Relaxed structures from a DFT study of In on Ga's site at the intrinsic stacking fault on (111) in GaSb (F-43m)

They can include metastable forms and reference structures, such as a clean host or a free molecule. Learned potentials proposed many of the starting structures, and made any amorphous part.

A guest at one site (Ga95InSb96), relaxed in r2SCAN:
192
Lattice="13.009 -7.5107 0 0 15.0215 0 0 0 28.3559" pbc="T T T"
Sb 6.503 -3.755 2.634
Sb 10.842 -3.757 2.639
Sb 0 0 2.637
Sb 4.336 0 2.637
Sb 8.672 0.001 2.634
Sb 2.168 3.755 2.637
Sb 6.503 3.754 2.639
Sb 10.842 3.756 2.634
Sb 0 7.509 2.634
Sb 4.336 7.509 2.634
Sb 8.673 7.511 2.634
Sb 2.168 11.268 2.639
Ga 8.671 -5.006 3.516
Ga 6.505 -1.252 3.519
Ga 10.839 -1.251 3.516
Ga 2.168 -1.25 3.524
Ga 0.002 2.503 3.524
Ga 4.335 2.503 3.524
Ga 8.675 2.505 3.516
Ga 2.168 6.259 3.519
Ga 6.506 6.26 3.516
Ga 10.841 6.259 3.519
Ga 0 10.012 3.516
Ga 4.336 10.012 3.516
Sb 8.669 -5.005 6.169
Sb 6.504 -1.252 6.173
Sb 10.837 -1.25 6.169
Sb 2.168 -1.25 6.179
Sb 0.002 2.502 6.179
Sb 4.334 2.502 6.179
Sb 8.676 2.506 6.169
Sb 2.168 6.259 6.173
Sb 6.508 6.26 6.169
Sb 10.841 6.259 6.173
Sb 0 10.01 6.169
Sb 4.335 10.01 6.169
Ga 10.836 -6.256 7.05
Ga 13.004 -2.501 7.05
Ga 6.51 1.255 7.05
Ga 4.342 5.01 7.05
Ga 0 12.512 7.05
Ga 4.336 12.512 7.05
Ga 8.672 -2.503 7.058
Ga 2.168 1.252 7.076
Ga 10.841 1.252 7.055
Ga 8.673 5.008 7.058
Ga 2.168 8.762 7.058
Ga 6.505 8.763 7.055
Sb 8.672 -2.504 9.712
Sb 13 -2.497 9.7
Sb 2.167 1.251 9.732
Sb 6.514 1.255 9.7
Sb 10.84 1.251 9.707
Sb 4.344 5.014 9.7
Sb 8.672 5.007 9.712
Sb 13.007 4.996 9.7
Sb 2.168 8.763 9.712
Sb 6.504 8.762 9.707
Sb 10.83 8.766 9.7
Sb 4.337 12.507 9.7
Ga 10.841 -3.756 10.601
Ga 4.356 -0.011 10.574
Ga 8.676 0 10.6
Ga 13.007 0.003 10.6
Ga 2.168 3.778 10.574
Ga 6.504 3.755 10.601
Ga 10.839 3.752 10.6
Ga 4.338 7.514 10.6
Ga 8.669 7.51 10.6
Ga 12.989 7.499 10.574
Ga 2.168 11.267 10.601
Ga 6.506 11.263 10.6
Sb 4.445 -0.064 13.23
Sb 2.167 3.882 13.23
Sb 12.899 7.447 13.23
Sb 10.845 -3.759 13.272
Sb 8.696 -0.007 13.271
Sb 13.003 0.023 13.271
Sb 10.822 3.738 13.271
Sb 6.498 3.751 13.272
Sb 4.342 7.535 13.271
Sb 8.648 7.503 13.271
Sb 6.522 11.249 13.271
Sb 2.167 11.272 13.272
Ga 8.677 -2.507 14.164
Ga 12.993 -2.47 14.166
Ga 6.541 1.246 14.166
In 2.167 1.251 14.172
Ga 10.84 1.251 14.171
Ga 4.349 5.042 14.166
Ga 8.665 5.003 14.164
Ga 12.984 4.976 14.166
Ga 2.167 8.768 14.164
Ga 6.503 8.762 14.171
Ga 10.802 8.757 14.166
Ga 4.358 12.487 14.166
Sb 10.841 -6.26 16.836
Sb 4.339 -2.503 16.836
Sb 8.674 -2.503 16.834
Sb 6.506 1.251 16.836
Sb 10.842 1.252 16.839
Sb 0.002 5.009 16.836
Sb 4.336 5.009 16.836
Sb 8.673 5.007 16.834
Sb 2.169 8.763 16.834
Sb 6.505 8.763 16.839
Sb -0.001 12.519 16.836
Sb 2.169 1.252 16.973
Ga 6.506 -3.754 17.726
Ga 10.842 -3.754 17.723
Ga 8.674 0 17.726
Ga 6.506 3.756 17.723
Ga 10.842 3.756 17.726
Ga 0.002 7.512 17.726
Ga 4.337 7.511 17.726
Ga 8.674 7.511 17.726
Ga 2.17 11.267 17.723
Ga 4.356 -0.01 17.758
Ga 2.17 3.778 17.758
Ga 12.992 7.501 17.757
Sb 6.507 -3.755 20.379
Sb 10.841 -3.756 20.376
Sb 4.35 -0.008 20.403
Sb 8.674 -0.002 20.379
Sb 2.168 3.771 20.403
Sb 6.504 3.755 20.376
Sb 10.839 3.755 20.379
Sb 0.001 7.513 20.379
Sb 4.336 7.513 20.379
Sb 8.672 7.509 20.379
Sb 12.996 7.503 20.403
Sb 2.168 11.267 20.376
Ga 8.674 -5.008 21.261
Ga 2.169 -1.253 21.265
Ga 6.516 -1.258 21.278
Ga 10.843 -1.252 21.261
Ga -0.001 2.505 21.265
Ga 4.338 2.505 21.266
Ga 8.672 2.502 21.261
Ga 2.169 6.272 21.278
Ga 6.503 6.259 21.261
Ga 10.831 6.253 21.278
Ga 0 10.016 21.261
Ga 4.338 10.016 21.261
Sb 8.674 -5.008 23.916
Sb 2.168 -1.253 23.919
Sb 6.51 -1.255 23.929
Sb 10.842 -1.252 23.916
Sb -0.001 2.504 23.919
Sb 4.337 2.504 23.92
Sb 8.672 2.503 23.916
Sb 2.168 6.265 23.929
Sb 6.504 6.258 23.916
Sb 10.835 6.256 23.928
Sb 0 10.015 23.916
Sb 4.336 10.015 23.916
Ga 10.841 -6.259 24.802
Ga 4.337 -2.504 24.803
Ga 8.678 -2.506 24.806
Ga 2.169 1.252 24.801
Ga 6.506 1.252 24.803
Ga 10.841 1.252 24.799
Ga 0 5.008 24.803
Ga 4.337 5.008 24.803
Ga 8.668 5.004 24.806
Ga 2.169 8.769 24.806
Ga 6.505 8.763 24.799
Ga 0 12.518 24.803
Sb 10.841 -6.259 27.456
Sb 4.336 -2.504 27.456
Sb 8.676 -2.505 27.459
Sb 2.168 1.252 27.455
Sb 6.504 1.252 27.456
Sb 10.841 1.252 27.453
Sb 0 5.007 27.456
Sb 4.336 5.007 27.456
Sb 8.67 5.005 27.458
Sb 2.168 8.766 27.459
Sb 6.504 8.762 27.453
Sb 0 12.518 27.456
Ga 6.505 -3.755 28.337
Ga 10.843 -3.757 28.342
Ga 0 0 28.339
Ga 4.336 0 28.339
Ga 8.673 0 28.337
Ga 2.168 3.755 28.339
Ga 6.503 3.754 28.342
Ga 10.841 3.755 28.337
Ga 0 7.511 28.337
Ga 4.337 7.511 28.337
Ga 8.673 7.511 28.337
Ga 2.169 11.269 28.342

A guest at one site (Ga95InSb96), relaxed in r2SCAN:
192
Lattice="13.009 -7.5107 0 0 15.0215 0 0 0 28.3559" pbc="T T T"
Sb 6.497 -3.751 2.627
Sb 10.841 -3.757 2.634
Sb 0 0 2.638
Sb 4.336 0 2.634
Sb 8.673 0 2.637
Sb 2.169 3.754 2.634
Sb 6.512 3.76 2.627
Sb 10.842 3.755 2.634
Sb 0 7.501 2.627
Sb 4.336 7.51 2.637
Sb 8.674 7.511 2.634
Sb 2.167 11.266 2.634
Ga 8.664 -5.002 3.502
Ga 2.169 -1.252 3.522
Ga 6.503 -1.25 3.519
Ga 10.841 -1.254 3.519
Ga 0.001 2.504 3.522
Ga 4.346 2.509 3.503
Ga 8.676 2.504 3.519
Ga 2.169 6.257 3.519
Ga 6.507 6.261 3.519
Ga 10.841 6.259 3.522
Ga 0.001 10.003 3.502
Ga 4.335 10.015 3.519
Sb 8.657 -4.998 6.152
Sb 2.169 -1.253 6.177
Sb 10.84 -1.255 6.174
Sb 6.502 -1.25 6.174
Sb 0 2.504 6.177
Sb 4.352 2.512 6.152
Sb 8.676 2.504 6.174
Sb 2.169 6.255 6.174
Sb 6.507 6.261 6.174
Sb 10.84 6.258 6.177
Sb 0 9.995 6.152
Sb 4.333 10.015 6.174
Ga 10.82 -6.247 7.03
Ga 2.19 1.264 7.03
Ga 0.001 12.493 7.029
Ga 4.338 -2.504 7.062
Ga 8.67 -2.502 7.057
Ga 10.841 1.248 7.057
Ga 6.508 1.254 7.057
Ga 0.001 5.007 7.062
Ga 4.341 5.009 7.057
Ga 8.673 5.007 7.062
Ga 2.168 8.759 7.057
Ga 6.502 8.765 7.057
Sb 10.733 -6.197 9.671
Sb 4.332 -2.501 9.717
Sb 8.654 -2.489 9.712
Sb 10.837 1.228 9.712
Sb 2.277 1.314 9.671
Sb 6.527 1.26 9.712
Sb 0 5.001 9.717
Sb 4.355 5.021 9.712
Sb 8.678 5.009 9.716
Sb 2.172 8.739 9.712
Sb 6.482 8.77 9.712
Sb 0 12.392 9.67
Ga 6.499 -3.752 10.606
Ga 10.819 -3.726 10.604
In 0.001 0 10.605
Ga 4.374 0.005 10.604
Ga 8.673 0 10.605
Ga 10.827 3.721 10.604
Ga 2.191 3.785 10.604
Ga 6.512 3.759 10.606
Ga 0.001 7.503 10.605
Ga 4.337 7.51 10.605
Ga 8.636 7.515 10.604
Ga 2.183 11.232 10.604
Sb 6.505 -3.756 13.276
Sb 10.84 -3.757 13.276
Sb 4.336 0.001 13.275
Sb 8.672 -0.001 13.274
Sb 2.169 3.754 13.276
Sb 6.504 3.755 13.276
Sb 10.842 3.754 13.275
Sb 0 7.51 13.276
Sb 4.336 7.51 13.274
Sb 8.673 7.511 13.275
Sb 2.167 11.265 13.275
Sb 0 -0.001 13.405
Ga 4.336 -2.505 14.168
Ga 8.673 -2.504 14.168
Ga 6.504 1.25 14.168
Ga 2.184 1.261 14.201
Ga 10.839 1.251 14.168
Ga -0.001 5.006 14.168
Ga 4.335 5.007 14.168
Ga 8.672 5.006 14.168
Ga 2.168 8.762 14.168
Ga 6.503 8.76 14.168
Ga 10.823 8.771 14.201
Ga -0.001 12.497 14.201
Sb 4.336 -2.502 16.838
Sb 8.672 -2.502 16.838
Sb 6.507 1.253 16.838
Sb 10.842 1.25 16.838
Sb 0.001 5.006 16.838
Sb 4.339 5.009 16.838
Sb 8.675 5.008 16.838
Sb 2.169 8.761 16.838
Sb 6.504 8.764 16.838
Sb 10.83 -6.252 16.862
Sb 2.181 1.259 16.862
Sb 0.001 12.505 16.862
Ga 6.505 -3.754 17.725
Ga 10.84 -3.747 17.736
Ga 0.001 0.001 17.723
Ga 4.346 -0.001 17.736
Ga 8.674 0.001 17.725
Ga 2.172 3.764 17.736
Ga 6.507 3.757 17.725
Ga 10.837 3.75 17.736
Ga 0.002 7.51 17.725
Ga 4.338 7.511 17.725
Ga 8.666 7.51 17.736
Ga 2.175 11.261 17.736
Sb 6.505 -3.756 20.378
Sb 10.841 -3.752 20.385
Sb 0 0 20.376
Sb 4.34 -0.002 20.385
Sb 8.673 0 20.378
Sb 2.168 3.759 20.385
Sb 6.504 3.755 20.378
Sb 10.838 3.753 20.385
Sb 0 7.511 20.378
Sb 4.336 7.511 20.378
Sb 8.669 7.509 20.385
Sb 2.172 11.264 20.385
Ga 8.673 -5.007 21.263
Ga 2.168 -1.251 21.261
Ga 6.508 -1.253 21.265
Ga 10.841 -1.248 21.265
Ga 0.001 2.503 21.261
Ga 4.337 2.504 21.263
Ga 8.67 2.502 21.265
Ga 2.169 6.263 21.265
Ga 6.502 6.258 21.265
Ga 10.842 6.26 21.261
Ga 0.001 10.014 21.263
Ga 4.34 10.013 21.265
Sb 8.673 -5.007 23.917
Sb 2.167 -1.251 23.915
Sb 6.506 -1.253 23.918
Sb 10.841 -1.25 23.918
Sb 0 2.502 23.915
Sb 4.337 2.504 23.917
Sb 8.671 2.503 23.918
Sb 2.168 6.261 23.918
Sb 6.503 6.258 23.918
Sb 10.842 6.259 23.915
Sb 0 10.014 23.917
Sb 4.338 10.013 23.918
Ga 10.842 -6.259 24.8
Ga 4.336 -2.503 24.796
Ga 8.674 -2.503 24.801
Ga 2.168 1.252 24.8
Ga 6.504 1.251 24.801
Ga 10.841 1.253 24.801
Ga 0.001 5.006 24.796
Ga 4.336 5.007 24.801
Ga 8.674 5.008 24.796
Ga 2.169 8.764 24.801
Ga 6.506 8.762 24.801
Ga 0.001 12.518 24.799
Sb 4.334 -2.502 27.449
Sb 0 5.004 27.449
Sb 8.675 5.008 27.449
Sb 10.841 -6.259 27.454
Sb 8.673 -2.504 27.455
Sb 2.168 1.251 27.454
Sb 6.505 1.251 27.455
Sb 10.841 1.252 27.455
Sb 4.336 5.007 27.455
Sb 2.168 8.763 27.455
Sb 6.505 8.762 27.455
Sb 0 12.518 27.454
Ga 6.501 -3.753 28.331
Ga 10.842 -3.756 28.336
Ga 0 0 28.339
Ga 4.336 0 28.336
Ga 8.673 0 28.338
Ga 2.168 3.755 28.336
Ga 6.509 3.758 28.331
Ga 10.841 3.756 28.336
Ga 0.001 7.507 28.331
Ga 4.337 7.511 28.338
Ga 8.674 7.51 28.336
Ga 2.169 11.267 28.336

A guest at one site (Ga95InSb96), relaxed in r2SCAN:
192
Lattice="13.009 -7.5107 0 0 15.0215 0 0 0 28.3559" pbc="T T T"
Sb 6.508 -3.757 2.642
Sb 10.841 -3.756 2.64
Sb 0 0 2.638
Sb 4.336 0 2.64
Sb 8.673 0 2.635
Sb 2.168 3.755 2.64
Sb 6.502 3.753 2.642
Sb 10.841 3.755 2.64
Sb 0 7.514 2.642
Sb 4.336 7.511 2.635
Sb 8.673 7.511 2.64
Sb 2.168 11.266 2.64
Ga 8.675 -5.008 3.526
Ga 2.168 -1.251 3.523
Ga 6.506 -1.252 3.52
Ga 10.841 -1.251 3.52
Ga 0 2.503 3.523
Ga 4.335 2.502 3.526
Ga 8.673 2.503 3.52
Ga 2.169 6.26 3.52
Ga 6.504 6.259 3.52
Ga 10.842 6.259 3.523
Ga 0.001 10.017 3.526
Ga 4.337 10.014 3.52
Sb 8.675 -5.009 6.18
Sb 2.168 -1.252 6.177
Sb 6.505 -1.251 6.173
Sb 10.84 -1.252 6.173
Sb 0 2.503 6.178
Sb 4.335 2.502 6.18
Sb 8.673 2.503 6.173
Sb 2.169 6.258 6.173
Sb 6.504 6.26 6.173
Sb 10.842 6.259 6.178
Sb 0 10.016 6.18
Sb 4.336 10.013 6.173
Ga 10.843 -6.26 7.065
Ga 4.338 -2.504 7.054
Ga 8.672 -2.503 7.057
Ga 2.167 1.251 7.065
Ga 6.506 1.252 7.057
Ga 10.842 1.25 7.057
Ga 0.001 5.008 7.054
Ga 4.338 5.008 7.057
Ga 8.672 5.007 7.054
Ga 2.169 8.761 7.057
Ga 6.504 8.763 7.057
Ga 0.001 12.52 7.065
Sb 10.842 -6.26 9.718
Sb 4.339 -2.505 9.706
Sb 8.67 -2.503 9.708
Sb 10.841 1.248 9.708
Sb 2.167 1.25 9.718
Sb 6.507 1.253 9.708
Sb 0 5.009 9.706
Sb 4.339 5.008 9.708
Sb 8.67 5.005 9.706
Sb 2.168 8.759 9.708
Sb 6.502 8.763 9.708
Sb 0 12.519 9.718
Ga 6.505 -3.756 10.6
Ga 10.841 -3.75 10.591
Ga 0.001 0 10.618
Ga 4.342 -0.002 10.591
Ga 8.673 0 10.598
Ga 2.17 3.76 10.591
Ga 6.505 3.755 10.6
Ga 10.837 3.752 10.591
Ga 0.001 7.511 10.6
Ga 4.337 7.511 10.598
Ga 8.668 7.509 10.591
Ga 2.173 11.263 10.591
Sb 6.505 -3.757 13.27
Sb 10.839 -3.745 13.258
Sb 0 -0.001 13.292
Sb 4.347 -0.005 13.258
Sb 8.672 -0.001 13.267
Sb 10.832 3.748 13.258
Sb 2.17 3.766 13.258
Sb 6.504 3.754 13.27
Sb 0 7.511 13.27
Sb 4.336 7.51 13.267
Sb 8.662 7.506 13.258
Sb 2.177 11.259 13.258
Ga 2.187 1.262 14.135
Ga 10.82 8.773 14.136
Ga -0.001 12.493 14.135
Ga 4.336 -2.505 14.162
Ga 8.67 -2.502 14.163
Ga 10.838 1.248 14.163
Ga 6.507 1.251 14.163
Ga -0.001 5.006 14.162
Ga 4.337 5.009 14.163
Ga 8.672 5.006 14.162
Ga 2.169 8.759 14.163
Ga 6.5 8.761 14.163
Sb 10.732 -6.196 16.79
Sb 4.334 -2.501 16.831
Sb 8.657 -2.487 16.833
Sb 10.836 1.229 16.833
Sb 2.279 1.315 16.79
Sb 6.528 1.258 16.833
Sb 0.001 5.003 16.831
Sb 4.354 5.023 16.833
Sb 8.678 5.01 16.831
Sb 2.175 8.74 16.833
Sb 6.483 8.769 16.833
Sb 0.001 12.392 16.79
Ga 6.501 -3.752 17.722
Ga 10.823 -3.725 17.723
In 0.002 0 17.724
Ga 4.375 0.003 17.723
Ga 8.674 0 17.728
Ga 10.826 3.723 17.723
Ga 2.19 3.786 17.723
Ga 6.512 3.759 17.722
Ga 0.001 7.505 17.722
Ga 4.338 7.511 17.728
Ga 8.638 7.513 17.723
Ga 2.186 11.234 17.723
Sb 6.503 -3.754 20.375
Sb 10.84 -3.756 20.377
Sb 4.337 0.001 20.377
Sb 8.673 0 20.38
Sb 2.169 3.755 20.377
Sb 6.507 3.756 20.376
Sb 10.842 3.755 20.377
Sb 0 7.508 20.375
Sb 4.337 7.511 20.38
Sb 8.673 7.512 20.377
Sb 2.168 11.265 20.377
Sb 0 0 20.512
Ga 8.671 -5.006 21.261
Ga 2.188 -1.262 21.295
Ga 6.504 -1.251 21.263
Ga 10.842 -1.253 21.263
Ga 0.001 2.525 21.295
Ga 4.339 2.505 21.261
Ga 8.674 2.504 21.263
Ga 10.823 6.248 21.295
Ga 2.169 6.258 21.263
Ga 6.506 6.259 21.263
Ga 0.001 10.012 21.261
Ga 4.336 10.015 21.263
Sb 8.673 -5.007 23.916
Sb 2.182 -1.26 23.943
Sb 6.506 -1.253 23.919
Sb 10.842 -1.25 23.919
Sb 0 2.519 23.943
Sb 4.337 2.504 23.916
Sb 8.671 2.504 23.919
Sb 2.167 6.26 23.919
Sb 6.504 6.257 23.919
Sb 10.828 6.251 23.943
Sb 0 10.014 23.916
Sb 4.338 10.014 23.919
Ga 10.84 -6.258 24.805
Ga 4.348 -2.51 24.819
Ga 8.675 -2.504 24.801
Ga 2.17 1.253 24.805
Ga 6.504 1.251 24.801
Ga 10.841 1.253 24.801
Ga 0.001 5.02 24.819
Ga 4.335 5.007 24.801
Ga 8.663 5.001 24.819
Ga 2.17 8.764 24.801
Ga 6.506 8.761 24.801
Ga 0.001 12.516 24.805
Sb 10.84 -6.258 27.459
Sb 4.342 -2.507 27.469
Sb 8.674 -2.504 27.456
Sb 2.169 1.252 27.459
Sb 6.504 1.251 27.456
Sb 10.841 1.253 27.456
Sb 0 5.013 27.469
Sb 4.336 5.007 27.456
Sb 8.667 5.004 27.469
Sb 2.168 8.763 27.456
Sb 6.505 8.762 27.456
Sb 0 12.517 27.459
Ga 6.51 -3.758 28.346
Ga 10.841 -3.755 28.342
Ga 0 0 28.34
Ga 4.337 0 28.342
Ga 8.673 0 28.338
Ga 2.169 3.756 28.343
Ga 6.5 3.753 28.346
Ga 10.841 3.755 28.342
Ga 0.001 7.517 28.346
Ga 4.337 7.511 28.338
Ga 8.673 7.511 28.342
Ga 2.169 11.266 28.342

A guest at one site (Ga95InSb96), relaxed in r2SCAN:
192
Lattice="13.009 -7.5107 0 0 15.0215 0 0 0 28.3559" pbc="T T T"
Ga 4.356 -0.011 0.018
Ga 2.169 3.777 0.018
Ga 12.992 7.5 0.018
Sb 6.506 -3.756 2.641
Sb 10.841 -3.755 2.639
Sb 8.674 -0.001 2.641
Sb 6.505 3.755 2.64
Sb 10.84 3.755 2.641
Sb 0.001 7.512 2.641
Sb 4.336 7.512 2.641
Sb 8.672 7.509 2.641
Sb 2.168 11.266 2.64
Sb 4.35 -0.008 2.666
Sb 2.169 3.771 2.665
Sb 12.996 7.503 2.665
Ga 8.674 -5.008 3.524
Ga 2.169 -1.253 3.528
Ga 6.516 -1.258 3.541
Ga 10.843 -1.252 3.524
Ga -0.001 2.505 3.528
Ga 4.339 2.505 3.528
Ga 8.673 2.502 3.524
Ga 2.169 6.271 3.541
Ga 6.504 6.259 3.524
Ga 10.831 6.253 3.541
Ga 0 10.016 3.524
Ga 4.338 10.016 3.524
Sb 8.674 -5.008 6.179
Sb 2.168 -1.253 6.182
Sb 6.51 -1.255 6.191
Sb 10.842 -1.252 6.179
Sb -0.001 2.504 6.182
Sb 4.338 2.504 6.183
Sb 8.672 2.503 6.179
Sb 2.168 6.265 6.191
Sb 6.504 6.259 6.179
Sb 10.836 6.256 6.191
Sb 0 10.015 6.179
Sb 4.337 10.015 6.179
Ga 10.841 -6.259 7.065
Ga 4.337 -2.504 7.065
Ga 8.678 -2.506 7.069
Ga 2.169 1.252 7.063
Ga 6.506 1.252 7.065
Ga 10.842 1.252 7.061
Ga 0 5.008 7.065
Ga 4.337 5.008 7.065
Ga 8.669 5.005 7.069
Ga 2.169 8.768 7.069
Ga 6.505 8.763 7.061
Ga 0 12.517 7.065
Sb 10.841 -6.259 9.717
Sb 4.336 -2.504 9.717
Sb 8.675 -2.505 9.72
Sb 2.168 1.252 9.716
Sb 6.504 1.252 9.717
Sb 10.841 1.252 9.713
Sb 0 5.007 9.717
Sb 4.337 5.007 9.717
Sb 8.67 5.006 9.72
Sb 2.168 8.765 9.72
Sb 6.504 8.762 9.713
Sb 0 12.518 9.717
Ga 6.505 -3.756 10.602
Ga 10.843 -3.756 10.607
Ga 0.001 0 10.603
Ga 4.337 0 10.603
Ga 8.674 0.001 10.602
Ga 2.169 3.755 10.603
Ga 6.504 3.755 10.607
Ga 10.842 3.755 10.602
Ga 0 7.511 10.602
Ga 4.338 7.511 10.602
Ga 8.673 7.512 10.602
Ga 2.169 11.268 10.607
Sb 10.84 -3.756 13.275
Sb 0 0 13.272
Sb 4.335 0 13.272
Sb 8.672 0.001 13.27
Sb 13.007 -0.001 13.27
Sb 2.168 3.754 13.272
Sb 6.504 3.755 13.275
Sb 10.842 3.754 13.27
Sb 4.338 7.509 13.27
Sb 8.672 7.512 13.27
Sb 2.168 11.265 13.275
Sb 6.503 11.265 13.27
Ga 4.336 -2.504 14.164
Ga 8.668 -2.503 14.158
Ga 2.167 1.251 14.166
Ga 6.503 1.25 14.164
Ga 10.84 1.251 14.164
Ga 0 5.007 14.164
Ga 4.335 5.007 14.164
Ga 8.675 5.008 14.158
Ga 13.007 5.007 14.164
Ga 2.167 8.758 14.158
Ga 6.503 8.762 14.164
Ga 10.84 8.761 14.164
Sb 10.842 -6.258 16.831
Sb 4.336 -2.503 16.831
Sb 8.666 -2.499 16.824
Sb 2.169 1.252 16.834
Sb 6.505 1.253 16.831
Sb 10.842 1.252 16.832
Sb 0 5.006 16.831
Sb 4.338 5.007 16.831
Sb 8.682 5.012 16.824
Sb 2.169 8.753 16.824
Sb 6.506 8.763 16.833
Sb 0.002 12.518 16.831
Ga 6.504 -3.755 17.719
Ga 10.833 -3.749 17.704
Ga 0.001 0 17.722
Ga 4.338 0.001 17.722
Ga 8.673 0.002 17.719
Ga 2.17 3.756 17.722
Ga 6.516 3.762 17.704
Ga 10.845 3.756 17.719
Ga 0.001 7.509 17.719
Ga 4.339 7.509 17.719
Ga 8.676 7.513 17.719
Ga 2.17 11.255 17.704
Sb 6.502 -3.755 20.372
Sb 10.825 -3.747 20.35
Sb 0 -0.001 20.375
Sb 4.337 -0.001 20.375
Sb 8.671 0.002 20.372
Sb 2.169 3.756 20.375
Sb 6.52 3.764 20.351
Sb 10.844 3.755 20.372
Sb -0.001 7.508 20.372
Sb 4.338 7.508 20.372
Sb 8.675 7.513 20.372
Sb 2.168 11.247 20.35
Ga 12.989 -4.995 21.227
Ga 4.358 2.515 21.228
Ga 2.169 13.746 21.228
Ga 8.67 -5.005 21.255
Ga 6.506 -1.252 21.258
Ga 10.838 -1.25 21.255
Ga 8.676 2.506 21.256
Ga 2.169 6.26 21.257
Ga 6.508 6.261 21.255
Ga 10.841 6.258 21.257
Ga 0.001 10.011 21.256
Ga 4.337 10.011 21.256
Sb 12.902 -4.946 23.869
Sb 6.502 -1.25 23.913
Sb 10.824 -1.237 23.912
Sb 8.694 2.511 23.912
Sb 13.005 2.481 23.912
Sb 4.444 2.566 23.87
Sb 2.168 6.255 23.913
Sb 6.522 6.273 23.912
Sb 10.845 6.261 23.913
Sb 4.341 9.992 23.912
Sb 8.651 10.021 23.912
Sb 2.168 13.645 23.87
Ga 8.668 -2.501 24.8
Ga 12.99 -2.474 24.799
In 2.169 1.252 24.801
Ga 6.541 1.254 24.799
Ga 10.841 1.252 24.802
Ga 4.357 5.038 24.799
Ga 8.679 5.01 24.8
Ga 12.994 4.974 24.799
Ga 2.169 8.756 24.8
Ga 6.505 8.762 24.802
Ga 10.806 8.765 24.799
Ga 4.353 12.486 24.799
Sb 10.841 -6.258 27.456
Sb 4.336 -2.504 27.456
Sb 8.671 -2.503 27.455
Sb 6.505 1.253 27.456
Sb 10.841 1.252 27.457
Sb -0.001 5.006 27.455
Sb 4.338 5.006 27.456
Sb 8.675 5.008 27.455
Sb 2.169 8.76 27.455
Sb 6.505 8.763 27.457
Sb 0.002 12.517 27.456
Sb 2.169 1.252 27.59
Ga 6.504 -3.755 28.341
Ga 10.84 -3.754 28.34
Ga 8.673 0.001 28.341
Ga 6.507 3.756 28.341
Ga 10.843 3.756 28.341
Ga 0.001 7.51 28.341
Ga 4.337 7.51 28.341
Ga 8.674 7.512 28.341
Ga 2.169 11.264 28.341
